Relaxed crystal structures

Dy2CuGe2O8 (Cm), relaxed in r2SCAN:
{"group": "Cm", "cell": {"a": 9.473, "b": 14.981, "c": 5.09, "beta": 121.56}, "sites": [["Dy", "4b", 0, 0.1194, 0], ["Dy", "4b", 0.0012, 0.3799, 0.4841], ["Cu", "4b", 0.206, 0.293, 0.1813], ["Ge", "2a", 0.2434, 0, 0.7797], ["Ge", "2a", 0.7386, 0, 0.1865], ["Ge", "4b", 0.2566, 0.2111, 0.7277], ["O", "2a", 0.0695, 0, 0.8178], ["O", "2a", 0.4136, 0, 0.1583], ["O", "2a", 0.5739, 0, 0.7971], ["O", "2a", 0.9154, 0, 0.1535], ["O", "4b", 0.0833, 0.2413, 0.3592], ["O", "4b", 0.2315, 0.406, 0.3899], ["O", "4b", 0.2425, 0.0926, 0.5585], ["O", "4b", 0.2474, 0.1696, 0.0492], ["O", "4b", 0.2535, 0.3283, 0.8819], ["O", "4b", 0.4406, 0.2343, 0.7342]]}

Sm2CuGe2O8 (Cm), relaxed in r2SCAN:
{"group": "Cm", "cell": {"a": 9.678, "b": 15.212, "c": 5.136, "beta": 121.02}, "sites": [["Sm", "4b", 0, 0.12, 0], ["Sm", "4b", 0.0014, 0.3793, 0.4841], ["Cu", "4b", 0.2077, 0.2931, 0.1824], ["Ge", "2a", 0.2445, 0, 0.7814], ["Ge", "2a", 0.7386, 0, 0.1855], ["Ge", "4b", 0.258, 0.2107, 0.7304], ["O", "2a", 0.074, 0, 0.8184], ["O", "2a", 0.4108, 0, 0.1519], ["O", "2a", 0.5776, 0, 0.8039], ["O", "2a", 0.912, 0, 0.154], ["O", "4b", 0.0913, 0.2411, 0.367], ["O", "4b", 0.2317, 0.4062, 0.3841], ["O", "4b", 0.2435, 0.0925, 0.5661], ["O", "4b", 0.2475, 0.1717, 0.0492], ["O", "4b", 0.2534, 0.3266, 0.8832], ["O", "4b", 0.4393, 0.233, 0.741]]}

Dy2CuGe4O12 (P-1), relaxed in r2SCAN:
{"group": "P-1", "cell": {"a": 4.921, "b": 7.199, "c": 7.908, "alpha": 66.46, "beta": 87.18, "gamma": 77.35}, "sites": [["Dy", "2i", 0.0476, 0.7686, 0.4532], ["Cu", "1a", 0, 0, 0], ["Ge", "2i", 0.4203, 0.3826, 0.7951], ["Ge", "2i", 0.461, 0.1665, 0.2229], ["O", "2i", 0.218, 0.4222, 0.6062], ["O", "2i", 0.228, 0.0651, 0.3885], ["O", "2i", 0.2476, 0.0076, 0.7977], ["O", "2i", 0.2525, 0.7736, 0.1918], ["O", "2i", 0.2664, 0.3046, 0.0103], ["O", "2i", 0.4134, 0.6556, 0.7137]]}
